Relaxed structures from a DFT study of Rh on Ge's site in Ge (Fd-3m)

They can include metastable forms and reference structures, such as a clean host or a free molecule. Learned potentials proposed many of the starting structures, and made any amorphous part.

A periodic cell (Ge215Rh, charge +1), relaxed in HSE06:
216
Lattice="-16.9712 0.0001 0 -0.0001 16.9732 0 0 0 -16.9735" pbc="T T T"
Ge -16.265 0.709 -16.267
Ge -10.611 0.704 -16.266
Ge -4.949 0.708 -16.267
Ge -13.436 3.535 -16.267
Ge -7.775 3.54 -16.266
Ge -2.12 3.534 -16.267
Ge -16.262 6.358 -16.264
Ge -10.606 6.365 -16.267
Ge -4.942 6.373 -16.259
Ge -13.429 9.192 -16.264
Ge -7.78 9.195 -16.267
Ge -2.083 9.232 -16.305
Ge -16.303 11.984 -16.305
Ge -10.606 12.021 -16.267
Ge -4.957 12.024 -16.264
Ge -13.443 14.844 -16.259
Ge -7.779 14.851 -16.267
Ge -2.123 14.858 -16.264
Ge -12.021 2.121 -14.852
Ge -6.364 2.122 -14.852
Ge -0.707 2.121 -14.852
Ge -3.533 4.949 -14.854
Ge -9.193 4.95 -14.852
Ge -6.365 7.782 -14.854
Ge -0.691 7.79 -14.862
Ge -14.86 10.592 -14.862
Ge -9.193 10.608 -14.852
Ge -3.525 10.625 -14.862
Ge -12.02 13.435 -14.854
Ge -0.724 13.427 -14.862
Ge -14.852 16.267 -14.854
Ge -9.193 16.266 -14.852
Ge -14.846 4.947 -14.848
Ge -12.018 7.775 -14.848
Ge -6.368 13.441 -14.848
Ge -3.54 16.27 -14.848
Ge -13.435 0.707 -13.437
Ge -7.779 0.708 -13.437
Ge -2.121 0.708 -13.438
Ge -16.265 3.535 -13.438
Ge -10.606 3.535 -13.437
Ge -4.95 3.536 -13.437
Ge -13.435 6.364 -13.436
Ge -7.778 6.364 -13.437
Ge -2.129 6.372 -13.445
Ge -16.262 9.192 -13.43
Ge -10.606 9.195 -13.438
Ge -4.942 9.186 -13.445
Ge -13.443 12.03 -13.445
Ge -7.779 12.022 -13.438
Ge -2.123 12.024 -13.43
Ge -16.257 14.844 -13.445
Ge -10.607 14.852 -13.437
Ge -4.951 14.852 -13.436
Ge -14.85 2.121 -12.023
Ge -9.193 2.122 -12.023
Ge -3.535 2.122 -12.023
Ge -12.02 4.949 -12.022
Ge -6.364 4.95 -12.023
Ge -0.703 4.957 -12.029
Ge -14.846 7.775 -12.019
Ge -9.193 7.78 -12.023
Ge -3.533 7.782 -12.022
Ge -12.028 10.604 -12.029
Ge -6.358 10.612 -12.029
Ge -0.707 10.608 -12.021
Ge -14.852 13.435 -12.022
Ge -9.193 13.436 -12.023
Ge -3.54 13.441 -12.019
Ge -12.021 16.266 -12.023
Ge -6.365 16.267 -12.022
Ge -0.712 16.259 -12.029
Ge -16.263 0.704 -10.612
Ge -10.607 0.707 -10.608
Ge -4.95 0.708 -10.608
Ge -13.436 3.535 -10.608
Ge -7.779 3.536 -10.608
Ge -2.122 3.54 -10.612
Ge -16.265 6.365 -10.607
Ge -10.606 6.365 -10.608
Ge -4.95 6.364 -10.609
Ge -13.436 9.195 -10.607
Ge -7.775 9.193 -10.612
Ge -2.12 9.195 -10.607
Ge -16.265 12.022 -10.607
Ge -10.611 12.023 -10.612
Ge -4.949 12.022 -10.608
Ge -13.435 14.852 -10.609
Ge -7.779 14.851 -10.608
Ge -2.121 14.851 -10.607
Ge -12.021 2.122 -9.194
Ge -6.364 2.122 -9.194
Ge -0.707 2.121 -9.194
Ge -14.85 4.95 -9.194
Ge -9.193 4.95 -9.194
Ge -3.535 4.95 -9.194
Ge -12.021 7.78 -9.194
Ge -6.364 7.78 -9.194
Ge -0.707 7.779 -9.194
Ge -14.85 10.608 -9.194
Ge -9.193 10.608 -9.194
Ge -3.535 10.608 -9.194
Ge -12.021 13.436 -9.194
Ge -6.364 13.436 -9.194
Ge -0.707 13.437 -9.194
Ge -14.851 16.266 -9.194
Ge -9.193 16.266 -9.194
Ge -3.535 16.266 -9.194
Ge -13.436 0.708 -7.78
Ge -7.779 0.707 -7.78
Ge -2.122 0.703 -7.776
Ge -16.263 3.54 -7.776
Ge -10.607 3.536 -7.78
Ge -4.95 3.535 -7.78
Ge -13.435 6.364 -7.779
Ge -7.779 6.365 -7.78
Ge -2.121 6.365 -7.78
Ge -16.265 9.195 -7.781
Ge -10.611 9.193 -7.776
Ge -4.949 9.194 -7.78
Ge -13.436 12.022 -7.78
Ge -7.775 12.023 -7.776
Ge -2.12 12.021 -7.781
Ge -16.265 14.851 -7.78
Ge -10.606 14.851 -7.78
Ge -4.951 14.852 -7.779
Ge -14.85 2.122 -6.365
Ge -9.193 2.122 -6.365
Ge -3.535 2.121 -6.365
Ge -6.365 4.949 -6.366
Ge -12.021 4.95 -6.365
Ge -0.712 4.957 -6.358
Ge -14.852 7.782 -6.366
Ge -9.193 7.78 -6.365
Ge -3.54 7.775 -6.369
Ge -12.028 10.612 -6.358
Ge -6.358 10.604 -6.359
Ge -0.707 10.608 -6.366
Ge -14.846 13.441 -6.369
Ge -9.193 13.436 -6.365
Ge -3.533 13.434 -6.366
Ge -12.02 16.267 -6.366
Ge -6.364 16.266 -6.365
Ge -0.703 16.259 -6.359
Ge -10.606 0.708 -4.95
Ge -4.95 0.707 -4.951
Ge -13.435 3.536 -4.951
Ge -7.779 3.535 -4.95
Ge -10.607 6.364 -4.951
Ge -4.951 6.364 -4.951
Ge -2.123 9.192 -4.957
Ge -16.262 12.024 -4.957
Ge -13.435 14.852 -4.951
Ge -7.778 14.852 -4.951
Ge -16.265 0.708 -4.95
Ge -2.121 3.535 -4.95
Ge -16.257 6.373 -4.943
Ge -13.443 9.186 -4.943
Ge -7.779 9.194 -4.95
Ge -10.606 12.022 -4.95
Ge -4.942 12.03 -4.943
Ge -2.129 14.844 -4.943
Ge -12.021 2.122 -3.535
Ge -6.364 2.121 -3.535
Ge -0.707 2.121 -3.536
Ge -14.852 4.95 -3.534
Ge -3.54 4.947 -3.54
Ge -9.193 4.95 -3.535
Ge -12.02 7.782 -3.534
Ge -6.368 7.775 -3.54
Ge -0.724 7.79 -3.526
Ge -14.86 10.625 -3.526
Ge -9.193 10.608 -3.536
Ge -3.525 10.592 -3.526
Ge -12.018 13.441 -3.54
Ge -6.365 13.435 -3.534
Ge -0.691 13.427 -3.526
Ge -14.846 16.27 -3.54
Ge -9.193 16.266 -3.535
Ge -3.533 16.267 -3.534
Ge -13.436 0.708 -2.121
Ge -7.775 0.703 -2.122
Ge -2.12 0.709 -2.12
Ge -16.265 3.534 -2.12
Ge -10.611 3.54 -2.122
Ge -4.949 3.535 -2.121
Ge -13.443 6.373 -2.129
Ge -7.779 6.365 -2.121
Ge -2.123 6.358 -2.123
Ge -16.303 9.232 -2.083
Ge -10.606 9.195 -2.12
Ge -4.957 9.192 -2.123
Ge -13.429 12.024 -2.123
Ge -7.78 12.021 -2.12
Ge -2.083 11.984 -2.083
Ge -4.942 14.844 -2.129
Ge -16.262 14.858 -2.123
Ge -10.606 14.851 -2.121
Ge -14.85 2.122 -0.707
Ge -9.193 2.122 -0.707
Ge -3.535 2.122 -0.707
Ge -0.707 4.949 -0.707
Ge -12.028 4.957 -0.703
Ge -6.358 4.957 -0.712
Ge -14.86 7.79 -0.691
Ge -9.193 7.779 -0.707
Ge -3.525 7.79 -0.724
Ge -12.02 10.608 -0.707
Ge -6.366 10.608 -0.707
Rh -0.707 10.608 -0.707
Ge -14.86 13.427 -0.724
Ge -9.193 13.437 -0.707
Ge -3.525 13.427 -0.691
Ge -12.028 16.259 -0.711
Ge -6.358 16.259 -0.703
Ge -0.707 16.267 -0.707

A periodic cell (Ge215Rh, net moment 1 μB), relaxed in HSE06:
216
Lattice="-16.9712 0.0001 0 -0.0001 16.9732 0 0 0 -16.9735" pbc="T T T"
Ge -16.353 11.924 -16.365
Ge -16.265 0.706 -16.27
Ge -10.61 0.696 -16.268
Ge -4.95 0.706 -16.268
Ge -13.431 3.531 -16.265
Ge -7.779 3.536 -16.265
Ge -2.121 3.535 -16.265
Ge -16.26 6.356 -16.254
Ge -10.606 6.367 -16.266
Ge -4.941 6.37 -16.259
Ge -13.441 9.19 -16.262
Ge -7.773 9.196 -16.268
Ge -10.609 12.019 -16.27
Ge -4.919 12.012 -16.277
Ge -13.457 14.832 -16.273
Ge -7.77 14.843 -16.269
Ge -2.124 14.85 -16.272
Ge -2.019 9.15 -16.222
Ge -12.018 2.114 -14.853
Ge -6.368 2.116 -14.853
Ge -0.706 2.119 -14.853
Ge -9.194 4.95 -14.851
Ge -6.363 7.779 -14.851
Ge -14.886 10.597 -14.881
Ge -9.191 10.608 -14.855
Ge -3.504 10.589 -14.866
Ge -12.031 13.43 -14.859
Ge -6.345 13.427 -14.862
Ge -0.719 13.401 -14.888
Ge -14.854 16.259 -14.858
Ge -9.191 16.256 -14.857
Ge -3.536 16.264 -14.854
Ge -14.842 4.941 -14.847
Ge -3.538 4.943 -14.847
Ge -0.695 7.715 -14.787
Ge -12.021 7.778 -14.85
Ge -13.457 12.016 -13.457
Ge -16.266 14.827 -13.462
Ge -13.436 0.7 -13.44
Ge -7.783 0.702 -13.44
Ge -2.121 0.704 -13.44
Ge -16.263 3.531 -13.435
Ge -10.608 3.533 -13.437
Ge -4.955 3.529 -13.436
Ge -2.133 6.325 -13.397
Ge -13.434 6.363 -13.435
Ge -7.779 6.364 -13.436
Ge -16.26 9.182 -13.428
Ge -10.606 9.194 -13.439
Ge -4.941 9.187 -13.442
Ge -7.77 12.02 -13.446
Ge -2.124 12.017 -13.439
Ge -10.612 14.845 -13.445
Ge -4.948 14.848 -13.441
Ge -14.848 2.116 -12.024
Ge -9.193 2.119 -12.023
Ge -3.536 2.117 -12.023
Ge -12.021 4.948 -12.02
Ge -6.365 4.949 -12.021
Ge -0.702 4.929 -12.001
Ge -14.842 7.775 -12.013
Ge -9.194 7.779 -12.022
Ge -3.538 7.775 -12.015
Ge -12.033 10.605 -12.035
Ge -6.36 10.606 -12.027
Ge -0.707 10.604 -12.025
Ge -14.854 13.431 -12.03
Ge -9.191 13.432 -12.033
Ge -3.536 13.435 -12.025
Ge -12.02 16.262 -12.027
Ge -6.366 16.262 -12.027
Ge -0.709 16.251 -12.038
Ge -16.265 0.699 -10.616
Ge -10.609 0.706 -10.61
Ge -4.953 0.705 -10.611
Ge -13.438 3.535 -10.607
Ge -7.78 3.535 -10.607
Ge -2.125 3.526 -10.598
Ge -16.263 6.363 -10.603
Ge -10.608 6.365 -10.605
Ge -4.955 6.364 -10.601
Ge -13.431 9.193 -10.603
Ge -7.779 9.193 -10.608
Ge -2.121 9.193 -10.607
Ge -16.265 12.019 -10.61
Ge -10.61 12.021 -10.62
Ge -4.95 12.021 -10.61
Ge -13.436 14.849 -10.616
Ge -7.783 14.849 -10.614
Ge -2.121 14.849 -10.612
Ge -12.022 2.122 -9.194
Ge -6.364 2.122 -9.194
Ge -0.704 2.122 -9.194
Ge -14.848 4.952 -9.188
Ge -9.193 4.951 -9.191
Ge -3.536 4.951 -9.189
Ge -12.018 7.781 -9.186
Ge -6.368 7.781 -9.188
Ge -0.706 7.78 -9.191
Ge -14.849 10.609 -9.194
Ge -9.199 10.609 -9.194
Ge -3.536 10.608 -9.194
Ge -12.018 13.436 -9.201
Ge -6.368 13.436 -9.199
Ge -0.706 13.436 -9.196
Ge -14.849 16.265 -9.2
Ge -9.193 16.266 -9.196
Ge -3.536 16.266 -9.198
Ge -13.438 0.709 -7.781
Ge -7.78 0.709 -7.781
Ge -2.125 0.717 -7.789
Ge -16.265 3.544 -7.771
Ge -10.609 3.538 -7.778
Ge -4.953 3.539 -7.777
Ge -13.436 6.368 -7.772
Ge -7.783 6.368 -7.774
Ge -2.121 6.368 -7.776
Ge -16.265 9.198 -7.778
Ge -10.61 9.196 -7.767
Ge -4.95 9.196 -7.778
Ge -13.431 12.024 -7.784
Ge -7.779 12.024 -7.78
Ge -2.121 12.024 -7.781
Ge -16.263 14.854 -7.785
Ge -10.608 14.852 -7.783
Ge -4.955 14.853 -7.786
Ge -14.848 2.128 -6.363
Ge -9.193 2.124 -6.365
Ge -3.536 2.126 -6.365
Ge -12.02 4.955 -6.361
Ge -6.366 4.955 -6.361
Ge -14.854 7.786 -6.358
Ge -9.191 7.785 -6.355
Ge -3.536 7.782 -6.363
Ge -12.033 10.612 -6.353
Ge -6.36 10.611 -6.361
Ge -0.707 10.613 -6.363
Ge -14.842 13.442 -6.374
Ge -9.194 13.438 -6.366
Ge -3.538 13.442 -6.373
Ge -12.021 16.269 -6.367
Ge -6.365 16.268 -6.367
Ge -0.702 16.288 -6.387
Ge -0.709 4.966 -6.35
Ge -16.263 0.713 -4.953
Ge -10.608 0.711 -4.951
Ge -4.955 0.714 -4.951
Ge -16.26 12.036 -4.96
Ge -13.434 14.854 -4.953
Ge -7.779 14.853 -4.952
Ge -2.133 14.892 -4.991
Ge -13.436 3.544 -4.947
Ge -7.783 3.542 -4.948
Ge -2.121 3.54 -4.947
Ge -16.266 6.39 -4.926
Ge -10.612 6.373 -4.943
Ge -4.948 6.369 -4.947
Ge -13.457 9.201 -4.931
Ge -7.77 9.197 -4.942
Ge -2.124 9.2 -4.949
Ge -10.606 12.023 -4.948
Ge -4.941 12.03 -4.946
Ge -0.695 13.502 -3.601
Ge -12.018 2.129 -3.535
Ge -6.368 2.127 -3.535
Ge -0.706 2.124 -3.535
Ge -14.854 4.958 -3.53
Ge -9.191 4.961 -3.531
Ge -3.536 4.953 -3.533
Ge -12.031 7.787 -3.528
Ge -6.345 7.79 -3.525
Ge -0.719 7.816 -3.499
Ge -14.886 10.62 -3.507
Ge -9.191 10.609 -3.533
Ge -3.504 10.628 -3.521
Ge -12.021 13.439 -3.538
Ge -6.363 13.438 -3.537
Ge -14.842 16.276 -3.54
Ge -9.194 16.267 -3.536
Ge -3.538 16.274 -3.541
Ge -2.018 12.066 -2.165
Ge -13.431 0.712 -2.123
Ge -7.779 0.708 -2.122
Ge -2.121 0.709 -2.122
Ge -16.265 3.538 -2.118
Ge -10.61 3.548 -2.119
Ge -4.95 3.538 -2.119
Ge -13.457 6.385 -2.115
Ge -7.77 6.374 -2.118
Ge -2.124 6.367 -2.116
Ge -10.609 9.198 -2.118
Ge -4.918 9.205 -2.111
Ge -13.44 12.028 -2.126
Ge -7.773 12.021 -2.12
Ge -10.606 14.85 -2.122
Ge -4.941 14.847 -2.128
Ge -16.26 14.861 -2.134
Ge -16.352 9.293 -2.023
Ge -14.849 2.122 -0.707
Ge -9.199 2.122 -0.707
Ge -3.536 2.122 -0.707
Ge -12.033 4.963 -0.703
Ge -6.36 4.955 -0.705
Ge -0.707 4.953 -0.703
Ge -14.887 7.809 -0.696
Ge -9.191 7.783 -0.706
Ge -3.504 7.794 -0.688
Ge -12.031 10.609 -0.707
Ge -6.352 10.608 -0.707
Rh -0.846 10.608 -0.707
Ge -14.886 13.408 -0.718
Ge -9.191 13.434 -0.708
Ge -3.503 13.422 -0.726
Ge -12.033 16.254 -0.711
Ge -6.36 16.262 -0.71
Ge -0.707 16.264 -0.712
